Relaxed crystal structures

In2Te (P4/nmm), relaxed in r2SCAN+rVV10:
{"group": "P4/nmm", "origin": 1, "cell": {"a": 4.625, "c": 8.179}, "sites": [["In", "2a", 0, 0, 0], ["In", "2c", 0, 0.5, 0.3112], ["Te", "2c", 0, 0.5, 0.6732]]}

In3Te (R-3m), relaxed in r2SCAN+rVV10:
{"group": "R-3m", "cell": {"a": 4.147, "c": 23.181}, "sites": [["Te", "3a", 0, 0, 0], ["In", "3b", 0, 0, 0.5], ["In", "6c", 0, 0, 0.2502]]}

In3Te (Im-3m), relaxed in r2SCAN+rVV10:
{"group": "Im-3m", "cell": {"a": 6.148}, "sites": [["Te", "2a", 0, 0, 0], ["In", "6b", 0, 0.5, 0.5]]}
